Relaxed structures from a DFT study of a Ge dangling bond (backed by three Ge) near the interface of GeO2 on Ge(001)

They can include metastable forms and reference structures, such as a clean host or a free molecule. Learned potentials proposed many of the starting structures, and made any amorphous part.

A periodic cell (Ge248H11O126, charge +1), relaxed in HSE06:
385
Lattice="11.3532 11.3532 0 -11.3532 11.3532 0 0.4811 -0.3806 28.5721" pbc="T T T"
H -7.016 9.298 0.069
H 4.338 9.299 0.066
O -6.34 16.188 0.14
O 5.011 16.192 0.143
O -5.545 11.894 0.577
O 5.804 11.895 0.572
O -2.772 8.242 0.814
O -2.772 19.595 0.815
O -8.194 14.184 0.851
O 3.157 14.186 0.851
H -0.185 5.434 1.036
H -0.188 16.793 1.036
Ge 2.023 7.424 1.287
Ge -1.586 9.479 1.325
Ge -4.152 12.713 1.318
Ge 7.197 12.71 1.319
Ge 2.022 18.779 1.294
Ge -1.587 20.832 1.328
Ge -1.165 4.369 1.532
Ge -7.492 9.167 1.499
Ge 3.86 9.167 1.496
Ge -9.383 13.006 1.452
Ge 1.968 13.008 1.45
Ge -7.077 15.384 1.528
Ge 4.274 15.385 1.53
Ge -1.166 15.725 1.53
Ge -3.896 7.119 1.661
Ge -3.897 18.47 1.659
Ge 0.196 8.389 2.666
Ge -8.301 11.176 2.719
Ge -2.746 11.198 2.658
Ge 3.051 11.176 2.715
Ge 8.604 11.197 2.66
Ge 0.194 19.743 2.672
Ge 0.173 2.751 2.759
Ge 2.936 5.64 2.759
Ge -5.447 14.132 2.837
Ge 0.172 14.106 2.757
Ge 5.905 14.132 2.838
Ge 2.935 16.994 2.763
Ge -5.615 8.363 2.866
Ge 5.737 8.36 2.862
Ge -2.612 5.593 3.029
Ge -2.614 16.946 3.028
Ge -1.28 12.617 4.091
Ge 10.072 12.616 4.092
Ge 1.544 4.197 4.195
Ge -9.834 9.879 4.155
Ge -4.164 9.872 4.175
Ge 1.52 9.878 4.151
Ge 7.185 9.866 4.174
Ge -6.863 12.605 4.168
Ge 4.488 12.603 4.167
Ge 1.542 15.55 4.196
Ge -4.096 4.162 4.314
Ge 4.398 6.912 4.278
Ge -1.137 7.04 4.272
Ge -4.096 15.516 4.315
Ge 4.398 18.266 4.28
Ge -1.14 18.391 4.273
Ge -8.333 14.082 5.536
Ge 3.018 14.081 5.535
Ge -2.64 2.69 5.605
Ge -8.391 8.426 5.587
Ge 2.962 8.424 5.584
Ge -2.676 8.46 5.571
Ge 0.111 11.256 5.595
Ge -2.64 14.044 5.605
Ge -2.679 19.811 5.572
Ge 0.111 22.61 5.597
Ge 0.203 5.584 5.694
Ge -5.495 11.259 5.674
Ge 5.855 11.254 5.67
Ge -5.539 16.899 5.71
Ge 0.2 16.936 5.696
Ge 5.815 16.9 5.71
Ge -1.247 4.138 7.034
Ge -4.081 7.028 7.007
Ge -6.948 9.823 7.02
Ge 4.401 9.82 7.022
Ge -1.289 9.851 7.045
Ge -9.782 12.689 6.966
Ge 1.568 12.688 6.966
Ge -1.251 15.489 7.037
Ge -4.082 18.378 7.01
Ge -1.29 21.201 7.043
Ge 1.611 7.009 7.079
Ge -4.061 12.672 7.067
Ge 7.29 12.665 7.059
Ge -6.957 15.46 7.065
Ge 4.395 15.459 7.062
Ge 1.607 18.361 7.078
Ge 0.187 2.733 8.445
Ge -2.68 5.588 8.41
Ge -5.506 8.42 8.444
Ge 5.845 8.416 8.446
Ge -8.371 11.268 8.395
Ge 2.976 11.265 8.397
Ge 0.183 14.083 8.448
Ge -2.683 16.939 8.417
Ge 3.011 5.564 8.49
Ge 0.141 8.415 8.451
Ge -2.671 11.256 8.505
Ge 8.682 11.256 8.5
Ge -5.506 14.078 8.474
Ge 5.848 14.072 8.461
Ge 3.012 16.919 8.486
Ge 0.141 19.77 8.451
Ge -4.093 4.188 9.832
Ge -9.76 9.841 9.823
Ge 1.585 9.843 9.831
Ge -6.959 12.658 9.846
Ge 4.391 12.66 9.839
Ge -1.221 1.323 9.884
Ge 1.581 4.143 9.898
Ge -6.902 6.994 9.876
Ge -1.279 6.985 9.863
Ge 4.453 6.991 9.884
Ge -4.113 9.834 9.898
Ge 7.242 9.831 9.894
Ge -1.225 12.679 9.893
Ge -4.091 15.546 9.854
Ge 1.576 15.499 9.893
Ge -1.278 18.334 9.862
Ge -2.646 2.804 11.236
Ge 0.213 -0.118 11.273
Ge 3.021 2.722 11.31
Ge -5.501 5.563 11.292
Ge 0.14 5.571 11.283
Ge 5.84 5.567 11.323
Ge -8.334 8.445 11.256
Ge -2.689 8.399 11.303
Ge 3.01 8.436 11.258
Ge 8.669 8.402 11.303
Ge -5.577 11.246 11.284
Ge 0.197 11.221 11.291
Ge 5.778 11.249 11.273
Ge -2.655 14.147 11.256
Ge 3.019 14.077 11.303
Ge 0.143 16.927 11.287
Ge 7.207 12.758 12.55
Ge 1.587 7.009 12.639
Ge -4.151 12.748 12.577
Ge 1.596 18.366 12.633
Ge 1.633 1.261 12.724
Ge 4.424 4.15 12.749
Ge -1.251 4.168 12.744
Ge -4.119 6.981 12.724
Ge 7.257 6.985 12.748
Ge -1.221 9.804 12.696
Ge 10.161 9.8 12.668
Ge 1.622 12.628 12.718
Ge -1.25 15.521 12.742
Ge 4.42 15.52 12.72
Ge -6.975 9.844 12.764
Ge 4.377 9.853 12.754
Ge 8.672 11.35 13.834
Ge -2.728 11.321 13.891
Ge 0.225 2.698 14.085
Ge 2.95 5.598 14.092
Ge -5.576 8.377 14.144
Ge 0.228 8.37 14.135
Ge 0.213 14.046 14.094
Ge 5.871 14.101 14.108
Ge 2.974 16.969 14.089
Ge 0.248 19.739 14.132
Ge -2.679 5.612 14.154
Ge 5.736 8.384 14.165
Ge -5.5 14.067 14.151
Ge -2.673 16.951 14.176
Ge -8.357 11.245 14.28
Ge 2.979 11.214 14.275
Ge -4.053 9.872 15.311
Ge 7.409 9.871 15.262
Ge -1.295 12.61 15.375
Ge 10.072 12.61 15.362
Ge 1.612 4.127 15.514
Ge -4.104 4.184 15.548
Ge 1.615 15.496 15.487
Ge -1.187 6.961 15.574
Ge 4.266 7.004 15.627
Ge 4.509 12.693 15.614
Ge -4.093 15.51 15.566
Ge -1.161 18.316 15.556
Ge 4.271 18.394 15.619
Ge 1.534 9.781 15.73
Ge -6.833 12.621 15.658
Ge 1.564 21.134 15.726
Ge -2.203 8.949 16.568
Ge 9.207 8.938 16.588
Ge -0.482 10.779 16.733
Ge 10.905 10.788 16.726
Ge 5.89 11.002 16.712
Ge -2.452 2.859 16.759
Ge -2.408 14.237 16.795
Ge 3.33 3.037 16.923
Ge -0.043 5.241 16.912
Ge 5.648 5.446 16.886
Ge -5.328 11.134 16.91
Ge 3.311 14.428 16.93
Ge -0.005 16.624 16.909
Ge 5.637 16.825 16.878
O -1.289 4.054 17.298
Ge 2.912 8.363 17.262
O -1.258 15.453 17.308
Ge 2.949 19.757 17.288
O 4.487 4.257 17.512
O 4.492 15.616 17.509
H -4.431 11.984 17.809
O -4.948 6.412 18.171
O 6.393 6.429 18.164
O -2.943 8.816 18.179
O 8.42 8.81 18.174
H 0.592 16.982 18.249
H 0.531 5.598 18.263
O -2.896 13.514 18.334
O 8.345 13.459 18.27
O 2.542 2.452 18.389
Ge -6.647 9.721 18.396
Ge 4.674 9.685 18.418
O -0.526 11.496 18.361
O 10.811 11.505 18.355
O 2.553 13.802 18.39
O 2.081 7.415 18.57
O 2.087 18.785 18.568
O -0.681 7.49 19.324
O -7.383 11.065 19.27
O 4.003 11.074 19.256
O -0.67 18.848 19.334
O -5.833 8.715 19.61
O 5.544 8.726 19.611
O 6.75 15.241 19.562
O -4.599 15.26 19.571
Ge -4.987 7.199 19.734
Ge 6.375 7.192 19.736
Ge -2.158 8.387 19.67
O 1.106 9.706 19.674
Ge -2.149 19.741 19.672
O 1.1 21.075 19.666
Ge 0.948 7.976 19.798
Ge 8.229 14.314 19.788
Ge -3.103 14.367 19.834
Ge 0.962 19.344 19.799
Ge -0.263 10.77 19.916
Ge 11.085 10.782 19.911
Ge 2.616 2.939 20.061
O -1.7 3.896 20.123
Ge 2.619 14.294 20.064
O -1.709 15.336 20.184
O 3.858 4.136 20.28
O 3.865 15.482 20.288
O -3.391 7.449 20.439
O 7.967 7.449 20.438
O 1.123 15.078 20.44
O 1.126 3.728 20.454
O -1.628 9.831 20.504
O 9.719 9.841 20.498
Ge -5.845 15.747 20.715
Ge 5.519 15.744 20.714
O -5.716 6.116 20.907
O 5.63 6.123 20.905
Ge -7.368 11.569 20.926
Ge 3.987 11.565 20.924
O 0.172 0.695 20.979
O 0.184 12.035 20.983
O -8.469 12.902 21.067
O 2.878 12.89 21.055
O 8.028 13.225 21.13
O -3.318 13.263 21.16
Ge -0.398 3.85 21.28
O -5.749 12.061 21.342
O 5.601 12.053 21.34
Ge -0.379 15.226 21.303
O 1.225 7.553 21.461
O 1.233 18.933 21.468
O -7.826 10.218 21.908
O 3.53 10.199 21.885
O -0.47 5.394 22.038
Ge -4.776 13.268 22.121
Ge 6.585 13.258 22.113
O -0.423 16.755 22.082
O -5.463 14.877 22.176
O 5.905 14.868 22.173
O -0.655 2.717 22.569
O -5.674 8.384 22.587
O 5.681 8.378 22.583
O -0.64 14.069 22.568
Ge -0.089 1.075 22.66
Ge -0.082 12.426 22.66
Ge 0.41 6.69 22.76
Ge 0.428 18.077 22.778
Ge -6.915 9.484 23.193
Ge 4.432 9.471 23.183
O -1.244 11.316 23.266
O 10.105 11.312 23.265
O 3.411 2.867 23.638
O -0.918 7.51 23.593
O 3.409 14.226 23.63
O -0.918 18.884 23.598
O 1.316 0.993 23.685
O -3.659 6.395 23.703
O 1.322 12.347 23.689
O 6.987 12.87 23.741
O -3.655 17.751 23.702
O 1.704 6.237 23.844
Ge 6.11 7.146 23.774
Ge -5.242 7.152 23.776
O -4.375 12.888 23.753
O 1.711 17.623 23.871
H 3.938 3.563 24.043
O 4.664 6.123 23.96
H 3.926 14.934 24.026
O 4.666 17.484 23.974
O -8.105 8.618 24.125
O 3.236 8.6 24.102
O -6.295 10.81 24.14
O 5.05 10.801 24.127
Ge 3.174 6.912 24.533
Ge 2.115 2.242 24.608
Ge -2.126 6.695 24.595
O -3.414 10.375 24.614
O 7.935 10.364 24.615
Ge 6.569 11.446 24.646
Ge 2.116 13.602 24.606
Ge -2.123 18.058 24.595
Ge 3.186 18.285 24.557
Ge -4.778 11.459 24.654
O 0.984 3.527 24.908
Ge -1.811 11.063 24.903
Ge 9.536 11.061 24.902
O 0.987 14.89 24.904
O -1.313 5.229 25.097
O -1.308 16.596 25.103
O -5.315 8.211 25.174
O 6.029 8.205 25.171
O -0.898 9.767 25.602
O 10.455 9.773 25.608
H -1.824 12.327 25.738
H 9.516 12.329 25.731
Ge -0.128 4.299 25.984
O -2.629 7.6 26.015
O -8.54 12.877 26.033
O 2.813 12.886 26.033
Ge -0.123 15.66 25.984
O -2.634 18.961 26.013
O 3.059 6.67 26.259
O -4.932 12.015 26.3
O 6.41 12.011 26.288
O 3.07 18.042 26.283
Ge -4.259 7.999 26.528
Ge 7.088 7.999 26.524
O -9.67 10.226 26.473
O 1.68 10.232 26.467
O -0.987 3.007 26.801
O -0.983 14.367 26.798
O 0.487 7.751 26.939
Ge 0.183 9.458 26.905
O 0.482 19.104 26.946
Ge 0.182 20.812 26.91
Ge -8.689 11.512 27.086
Ge 2.66 11.518 27.083
O 0.824 5.116 27.21
O 0.834 16.47 27.21
O -4.956 6.604 27.295
O 6.394 6.605 27.294
Ge 1.734 6.614 27.424
Ge 1.734 17.973 27.434
O -4.454 9.442 27.487
O 6.892 9.444 27.481
O -7.153 10.769 27.465
O 4.193 10.772 27.463
Ge -5.416 10.922 27.556
Ge 5.931 10.924 27.552
O -3.242 4.344 27.681
O -3.241 15.699 27.675
Ge -2 3.224 28.221
Ge -1.998 14.581 28.217
Ge -4.406 5.412 28.448
O -0.512 9.916 28.444
Ge -4.405 16.765 28.445
O -0.512 21.271 28.449
O -9.553 12.005 28.518
O 1.796 12.01 28.516
O -2.741 13.016 28.552
O 8.61 13.013 28.553

A periodic cell (Ge248H11O126, net moment 1 μB), relaxed in HSE06:
385
Lattice="11.3532 11.3532 0 -11.3532 11.3532 0 0.4811 -0.3806 28.5721" pbc="T T T"
H -7.022 9.301 0.066
H 4.333 9.301 0.064
O -6.342 16.191 0.14
O 5.009 16.193 0.142
O -5.545 11.894 0.573
O 5.807 11.895 0.573
O -2.771 8.239 0.812
O -8.194 14.184 0.848
O 3.158 14.184 0.849
O -2.771 19.595 0.814
H -0.19 5.439 1.037
H -0.19 16.791 1.034
Ge 2.022 7.424 1.289
Ge -1.586 9.476 1.325
Ge -4.151 12.712 1.317
Ge 7.2 12.71 1.321
Ge 2.022 18.778 1.295
Ge -1.586 20.831 1.331
Ge -1.166 4.37 1.534
Ge -7.494 9.167 1.498
Ge 3.859 9.167 1.495
Ge -9.383 13.006 1.451
Ge 1.969 13.006 1.451
Ge -7.078 15.384 1.528
Ge 4.274 15.385 1.529
Ge -1.167 15.723 1.532
Ge -3.897 7.117 1.66
Ge -3.896 18.47 1.66
Ge 0.194 8.387 2.668
Ge -8.303 11.175 2.719
Ge -2.748 11.195 2.658
Ge 3.05 11.174 2.716
Ge 8.604 11.195 2.663
Ge 0.194 19.741 2.673
Ge 0.172 2.749 2.758
Ge 2.934 5.638 2.759
Ge -5.448 14.131 2.836
Ge 0.171 14.103 2.757
Ge 5.904 14.131 2.838
Ge 2.935 16.991 2.763
Ge -5.616 8.36 2.864
Ge 5.736 8.36 2.862
Ge -2.615 5.591 3.03
Ge -2.615 16.944 3.029
Ge -1.282 12.614 4.091
Ge 10.072 12.615 4.093
Ge 1.543 4.195 4.196
Ge -9.835 9.877 4.156
Ge -4.166 9.867 4.174
Ge 1.518 9.876 4.153
Ge 7.184 9.865 4.176
Ge -6.865 12.603 4.168
Ge 4.487 12.601 4.168
Ge 1.541 15.547 4.197
Ge -4.098 4.161 4.316
Ge 4.396 6.911 4.278
Ge -1.139 7.037 4.273
Ge -4.098 15.514 4.315
Ge 4.398 18.264 4.28
Ge -1.141 18.389 4.275
Ge -8.335 14.08 5.537
Ge 3.017 14.078 5.537
Ge -2.641 2.688 5.607
Ge -8.392 8.423 5.587
Ge 2.96 8.422 5.586
Ge -2.679 8.457 5.572
Ge 0.109 11.254 5.597
Ge -2.642 14.04 5.605
Ge -2.68 19.809 5.573
Ge 0.109 22.608 5.599
Ge 0.2 5.581 5.695
Ge -5.499 11.253 5.671
Ge 5.853 11.252 5.672
Ge -5.541 16.898 5.711
Ge 0.199 16.933 5.697
Ge 5.813 16.897 5.712
Ge -1.249 4.136 7.037
Ge -4.082 7.023 7.011
Ge -6.952 9.819 7.024
Ge -1.291 9.847 7.045
Ge 4.399 9.818 7.024
Ge 10.061 9.847 7.045
Ge -9.785 12.687 6.969
Ge 1.567 12.685 6.968
Ge -1.252 15.486 7.037
Ge -4.084 18.375 7.011
Ge 1.608 7.005 7.079
Ge -4.065 12.664 7.062
Ge 7.288 12.663 7.062
Ge -6.96 15.458 7.065
Ge 4.393 15.456 7.064
Ge 1.607 18.358 7.078
Ge 0.182 2.729 8.449
Ge -2.683 5.583 8.416
Ge -5.509 8.415 8.447
Ge 5.843 8.415 8.448
Ge -8.377 11.264 8.4
Ge 2.975 11.262 8.4
Ge 0.181 14.08 8.449
Ge -2.685 16.934 8.416
Ge 3.009 5.564 8.491
Ge 0.141 8.412 8.452
Ge -2.675 11.252 8.503
Ge 8.678 11.253 8.504
Ge -5.508 14.069 8.467
Ge 5.845 14.067 8.465
Ge 3.009 16.916 8.488
Ge 0.139 19.765 8.45
Ge -4.095 4.181 9.838
Ge -9.769 9.837 9.828
Ge 1.584 9.838 9.832
Ge -6.963 12.656 9.847
Ge 4.391 12.655 9.845
Ge -4.097 15.535 9.844
Ge -1.227 1.32 9.888
Ge 1.578 4.141 9.899
Ge -6.905 6.988 9.88
Ge -1.28 6.982 9.863
Ge 4.449 6.989 9.885
Ge -4.114 9.83 9.9
Ge 7.238 9.83 9.9
Ge -1.228 12.672 9.891
Ge 1.576 15.494 9.895
Ge -1.281 18.332 9.861
Ge -2.655 2.793 11.246
Ge 0.198 -0.127 11.281
Ge 3.017 2.719 11.312
Ge -5.508 5.553 11.298
Ge 0.141 5.571 11.286
Ge 5.844 5.556 11.308
Ge -8.339 8.44 11.257
Ge -2.689 8.396 11.306
Ge 3.016 8.443 11.264
Ge 8.665 8.394 11.302
Ge -5.579 11.244 11.284
Ge 0.196 11.223 11.287
Ge 5.775 11.245 11.285
Ge -2.656 14.145 11.25
Ge 3.015 14.072 11.307
Ge 0.14 16.923 11.285
Ge 1.592 7.01 12.637
Ge -4.152 12.748 12.574
Ge 7.203 12.75 12.572
Ge 1.591 18.361 12.635
Ge 1.626 1.256 12.721
Ge -1.254 4.164 12.741
Ge 4.423 4.151 12.745
Ge -4.121 6.975 12.724
Ge 7.238 6.979 12.732
Ge -1.217 9.802 12.694
Ge 10.137 9.801 12.681
Ge 1.628 12.612 12.72
Ge -1.254 15.518 12.741
Ge 4.422 15.506 12.732
Ge -6.978 9.842 12.762
Ge 4.379 9.847 12.771
Ge -2.725 11.321 13.887
Ge 8.633 11.319 13.875
Ge 0.218 2.691 14.083
Ge 2.962 5.608 14.095
Ge -5.578 8.375 14.141
Ge 0.24 8.377 14.136
Ge 0.218 14.044 14.082
Ge -5.499 14.07 14.148
Ge 5.852 14.077 14.137
Ge 2.966 16.96 14.088
Ge 0.237 19.735 14.126
Ge -2.682 5.606 14.155
Ge 5.773 8.381 14.157
Ge -2.68 16.955 14.161
Ge -8.363 11.24 14.279
Ge 2.997 11.245 14.289
Ge -4.051 9.871 15.306
Ge 7.311 9.894 15.318
Ge -1.291 12.613 15.369
Ge 10.062 12.606 15.36
Ge 1.613 4.128 15.499
Ge 1.618 15.481 15.49
Ge -4.102 4.17 15.551
Ge -1.184 6.965 15.558
Ge 4.272 7.034 15.62
Ge -4.097 15.52 15.562
Ge -1.18 18.324 15.551
Ge 4.271 18.388 15.613
Ge 1.559 9.784 15.725
Ge -6.836 12.623 15.651
Ge 4.54 12.636 15.664
Ge 1.551 21.132 15.721
Ge -2.195 8.952 16.557
Ge 9.164 8.954 16.557
Ge -0.466 10.776 16.716
Ge 10.887 10.779 16.719
Ge -2.432 2.869 16.769
Ge -2.408 14.242 16.786
Ge 3.329 3.044 16.914
Ge -0.031 5.255 16.898
Ge 5.639 5.462 16.877
Ge -5.328 11.136 16.902
Ge 6.106 11.215 16.945
Ge 3.333 14.405 16.913
Ge -0.011 16.627 16.886
Ge 5.638 16.818 16.873
O -1.273 4.071 17.307
Ge 2.967 8.418 17.277
O -1.258 15.455 17.309
Ge 2.948 19.755 17.278
O 4.489 4.258 17.503
O 4.479 15.629 17.507
H -4.433 11.984 17.804
H 0.559 5.628 18.239
O -4.949 6.412 18.167
O 6.399 6.411 18.173
O -2.935 8.813 18.169
O 8.426 8.797 18.169
H 0.589 16.997 18.223
O -0.524 11.494 18.348
O -2.894 13.516 18.328
O 8.396 13.476 18.291
O 2.546 2.459 18.386
Ge -6.647 9.719 18.387
Ge 4.751 9.755 18.39
O 10.826 11.501 18.35
O 2.546 13.817 18.383
O 2.101 7.446 18.561
O 2.096 18.784 18.568
O -0.666 7.5 19.329
O 3.94 11.048 19.276
O -7.381 11.064 19.267
O -0.665 18.837 19.345
O -5.829 8.718 19.604
O 5.523 8.722 19.611
O -4.609 15.248 19.568
O 6.743 15.238 19.558
Ge -4.98 7.202 19.726
Ge 6.371 7.206 19.73
Ge -2.149 8.392 19.661
O 1.108 9.722 19.696
Ge -2.145 19.736 19.664
O 1.108 21.07 19.676
Ge 0.968 7.99 19.789
Ge 8.232 14.328 19.797
Ge -3.106 14.368 19.826
Ge 0.967 19.339 19.797
Ge -0.267 10.779 19.907
Ge 11.089 10.776 19.903
Ge 2.618 2.948 20.055
Ge 2.615 14.307 20.052
O -1.717 3.933 20.155
O -1.718 15.344 20.188
O 3.854 4.149 20.285
O 3.855 15.502 20.288
O 1.12 3.725 20.45
O -3.384 7.454 20.431
O 7.966 7.454 20.436
O 1.121 15.093 20.442
O -1.634 9.842 20.494
O 9.725 9.836 20.492
Ge 5.513 15.75 20.706
Ge -5.845 15.757 20.712
O -5.703 6.121 20.906
O 5.642 6.128 20.91
Ge -7.367 11.573 20.92
Ge 3.964 11.57 20.924
O 0.179 0.687 20.976
O 0.168 12.054 20.971
O -8.464 12.91 21.061
O 2.876 12.915 21.061
O 8.02 13.231 21.132
O -3.318 13.263 21.154
Ge -0.397 3.856 21.287
O 5.585 12.046 21.346
O -5.749 12.057 21.348
Ge -0.384 15.232 21.3
O 1.239 7.548 21.453
O 1.243 18.924 21.467
O -7.83 10.227 21.91
O 3.502 10.232 21.926
O -0.455 5.386 22.071
Ge -4.776 13.273 22.114
Ge 6.569 13.258 22.105
O -0.432 16.755 22.096
O -5.466 14.88 22.173
O 5.894 14.869 22.165
O -0.654 2.71 22.566
O -5.673 8.393 22.584
O 5.671 8.397 22.587
O -0.643 14.077 22.569
Ge -0.085 1.07 22.654
Ge -0.084 12.434 22.65
Ge 0.423 6.699 22.756
Ge 0.43 18.078 22.775
Ge -6.916 9.49 23.19
Ge 4.423 9.488 23.196
O -1.241 11.318 23.26
O 10.113 11.304 23.263
O 3.408 2.874 23.634
O -0.908 7.518 23.592
O 3.414 14.225 23.637
O -0.91 18.889 23.602
O 1.317 0.994 23.686
O -3.653 6.405 23.696
O 1.318 12.352 23.685
O -4.375 12.892 23.747
O 6.976 12.879 23.737
O -3.654 17.765 23.696
O 1.71 6.248 23.85
Ge -5.239 7.157 23.769
Ge 6.11 7.159 23.767
O 1.712 17.625 23.873
H 3.93 3.574 24.036
O 4.668 6.131 23.959
H 3.931 14.93 24.036
O 4.669 17.489 23.969
O -8.103 8.621 24.124
O 3.238 8.609 24.123
O -6.294 10.811 24.145
O 5.048 10.804 24.156
Ge 3.18 6.918 24.54
Ge 2.112 2.247 24.604
Ge -2.12 6.704 24.589
O -3.412 10.38 24.613
O 7.936 10.372 24.612
Ge -4.776 11.464 24.649
Ge 6.571 11.457 24.648
Ge 2.113 13.603 24.603
Ge -2.121 18.064 24.591
Ge 3.188 18.287 24.554
O 0.982 3.532 24.906
Ge -1.808 11.071 24.897
Ge 9.538 11.065 24.898
O 0.987 14.893 24.903
O -1.319 5.236 25.104
O -1.315 16.598 25.105
O -5.312 8.212 25.17
O 6.032 8.207 25.172
O -0.895 9.778 25.604
O 10.45 9.778 25.616
H -1.82 12.337 25.727
H 9.519 12.337 25.722
Ge -0.13 4.303 25.983
O -2.625 7.609 26.008
O -8.543 12.884 26.031
O 2.807 12.887 26.033
Ge -0.124 15.663 25.981
O -2.632 18.962 26.013
O 3.065 6.665 26.265
O -4.928 12.018 26.297
O 6.425 12.019 26.294
O 3.073 18.043 26.28
Ge -4.256 8 26.523
Ge 7.09 8 26.524
O -9.671 10.23 26.469
O 1.686 10.23 26.469
O -0.987 3.009 26.8
O -0.982 14.369 26.797
O 0.49 7.752 26.93
Ge 0.186 9.459 26.903
O 0.486 19.108 26.942
Ge 0.184 20.815 26.911
Ge -8.689 11.516 27.082
Ge 2.663 11.519 27.083
O 0.823 5.117 27.209
O 0.833 16.474 27.207
O -4.949 6.603 27.29
O 6.398 6.605 27.295
Ge 1.735 6.615 27.425
Ge 1.736 17.975 27.432
O -4.455 9.443 27.483
O 6.895 9.445 27.481
O -7.152 10.773 27.456
O 4.2 10.778 27.459
Ge -5.415 10.924 27.551
Ge 5.937 10.927 27.551
O -3.244 4.34 27.681
O -3.243 15.696 27.677
Ge -1.999 3.224 28.222
Ge -1.998 14.58 28.218
Ge -4.405 5.412 28.447
O -0.509 9.912 28.444
Ge -4.405 16.765 28.447
O -9.552 12.007 28.515
O 1.798 12.008 28.516
O -0.507 21.271 28.453
O -2.738 13.015 28.551
O 8.614 13.012 28.555
